Relaxed surfaces of BaAg8 (Imm2)

Miller indices refer to the conventional cell with roughly a = 4.7 Å, b = 10.4 Å, c = 8.4 Å. A slab's termination, or an adsorbate's site, needn't be the most stable one. Unless it was free, the lattice is the bulk crystal's, which may come from another functional.

A (001) slab (24 Ag and 3 Ba atoms), relaxed in r2SCAN with the first 9 atoms held:
27
Lattice="4.7045 0 0 0 10.3454 0 0 0 27.2731" pbc="T T F"
Ba 2.352 5.173 12.076
Ag 0 0 12.82
Ag 2.352 1.608 12.804
Ag 2.352 8.737 12.804
Ag 0 2.652 13.798
Ag 0 7.693 13.798
Ag 0 5.173 14.766
Ag 2.352 3.098 15.197
Ag 2.352 7.247 15.197
Ba 0 0 8.299
Ag 2.352 5.173 8.536
Ag 0 3.784 8.876
Ag 0 6.561 8.876
Ag 2.352 2.504 9.508
Ag 2.352 7.842 9.508
Ag 2.352 0 10.604
Ag 0 2.08 11.036
Ag 0 8.265 11.036
Ba 0 0 16.12
Ag 0 3.495 16.945
Ag 0 6.85 16.945
Ag 2.352 5.173 17.038
Ag 2.352 2.491 17.975
Ag 2.352 7.855 17.975
Ag 0 1.458 19.037
Ag 0 8.887 19.037
Ag 2.352 0 19.119

A (001) slab (48 Ag and 6 Ba atoms), relaxed in r2SCAN with the first 20 atoms held:
54
Lattice="9.4089 0 0 0 10.3454 0 0 0 28.3284" pbc="T T F"
Ba 2.352 5.173 12.076
Ba 7.057 5.173 12.076
Ag 0 0 12.82
Ag 4.704 0 12.82
Ag 2.352 1.608 12.804
Ag 7.057 1.608 12.804
Ag 2.352 8.737 12.804
Ag 7.057 8.737 12.804
Ag 0 2.652 13.798
Ag 4.704 2.652 13.798
Ag 0 7.693 13.798
Ag 4.704 7.693 13.798
Ag 0 5.173 14.766
Ag 4.704 5.173 14.766
Ag 2.352 3.098 15.197
Ag 7.057 3.098 15.197
Ag 2.352 7.247 15.197
Ag 7.057 7.247 15.197
Ba 0 0 16.252
Ba 4.704 0 16.252
Ba -0.001 0 8.478
Ag 2.349 5.173 8.572
Ag 7.061 5.173 8.573
Ag 0.001 3.791 8.911
Ag 0.001 6.554 8.911
Ag 4.705 3.813 8.977
Ag 4.705 6.533 8.977
Ag 2.34 2.559 9.646
Ag 7.07 2.558 9.646
Ag 2.34 7.787 9.646
Ag 7.07 7.787 9.646
Ag 2.689 0 10.554
Ag 6.719 0 10.554
Ag 4.705 2.061 11.04
Ag 4.705 8.284 11.04
Ag 0.001 2.124 11.091
Ag 0.001 8.222 11.091
Ag 0.003 3.381 16.837
Ag 0.003 6.964 16.837
Ag 4.708 3.508 16.983
Ag 4.708 6.838 16.983
Ag 2.337 5.173 17.061
Ag 7.082 5.173 17.063
Ag 2.341 2.541 18.068
Ag 7.074 2.541 18.067
Ag 2.341 7.804 18.068
Ag 7.074 7.805 18.067
Ag 4.707 1.489 19.113
Ag 4.707 8.856 19.113
Ag 2.359 0 19.17
Ag 7.056 0 19.169
Ag 0.003 1.483 19.164
Ag 0.003 8.862 19.164
Ba 0.017 5.173 19.603

A (010) slab (24 Ag and 3 Ba atoms), relaxed in r2SCAN with the first 9 atoms held:
27
Lattice="4.7045 0 0 0 8.3523 0 0 0 29.7099" pbc="T T F"
Ag 0 3.419 13.073
Ag 2.352 5.649 13.073
Ba 0 8.339 13.073
Ag 2.352 3.434 14.681
Ag 0 5.218 15.147
Ag 2.352 6.617 15.593
Ag 0 2.441 15.725
Ag 2.352 1.042 16.171
Ag 0 7.61 16.637
Ag 2.352 7.821 7.698
Ag 0 1.18 8.005
Ba 2.352 4.178 8.333
Ag 0 6.969 8.949
Ag 2.352 1.071 9.888
Ag 0 2.483 10.388
Ag 2.352 6.739 10.544
Ag 0 5.236 11.053
Ag 2.352 3.265 11.629
Ba 2.352 4.176 18.176
Ag 0 1.468 18.256
Ag 2.352 7.626 18.27
Ag 0 7.737 20.017
Ag 2.352 1.077 20.313
Ag 0 2.373 20.847
Ag 2.352 6.509 20.846
Ag 0 5.125 21.05
Ag 2.352 3.711 21.452

A (013) slab (32 Ag and 4 Ba atoms), relaxed in r2SCAN with the first 15 atoms held:
36
Lattice="4.7045 0 0 2.3522 16.0702 0 0 0 25.9314" pbc="T T F"
Ag 2.352 6.969 11.021
Ag 2.352 4.154 11.276
Ag 4.704 8.526 11.424
Ag 2.352 15.423 11.433
Ag 2.352 1.468 11.556
Ba 4.704 12.157 11.647
Ag 4.704 3.359 12.511
Ag 2.352 9.276 12.655
Ag 4.704 15.41 13.277
Ag 4.704 0.888 13.71
Ag 2.352 14.144 13.965
Ag 2.352 2.445 14.113
Ag 4.704 9.343 14.122
Ag 2.352 11.458 14.244
Ba 2.352 6.077 14.336
Ag 4.704 13.114 8.323
Ag 2.352 11.724 8.525
Ag 4.703 10.291 8.695
Ag 2.349 5.506 8.763
Ag 4.699 7.479 8.831
Ag 2.352 14.453 8.867
Ba 4.706 2.261 9.207
Ag 2.351 9.276 9.713
Ag 4.705 15.485 9.818
Ag 4.705 5.45 10.629
Ag 4.705 13.232 15.118
Ag 4.705 3.157 15.397
Ag 2.352 9.307 15.985
Ag 4.704 10.847 16.535
Ag 4.704 7.996 16.651
Ag 2.353 3.801 16.752
Ag 2.352 12.468 16.793
Ba 2.35 15.981 16.789
Ag 4.705 5.282 17.126
Ag 2.352 6.73 17.474
Ag 4.704 13.526 17.856

A (011) slab (16 Ag and 2 Ba atoms), relaxed in r2SCAN with the first 7 atoms held:
18
Lattice="4.7045 0 0 2.3522 6.6481 0 0 0 27.369" pbc="T T F"
Ag 2.352 6.118 11.067
Ag 4.704 4.892 11.875
Ag 4.704 2.148 11.972
Ag 2.352 3.409 12.97
Ag 4.704 3.597 14.399
Ba 2.352 6.64 14.643
Ag 2.352 3.065 15.768
Ag 2.352 2.199 7.871
Ba 4.704 5.332 8.456
Ag 4.704 1.642 9.204
Ag 2.352 3.528 10.219
Ag 2.352 0.928 11.14
Ag 4.704 4.976 16.687
Ag 4.704 2.332 17.443
Ag 2.352 0.876 17.619
Ag 2.352 6.204 18.22
Ag 2.352 3.511 18.561
Ag 4.704 4.887 19.353
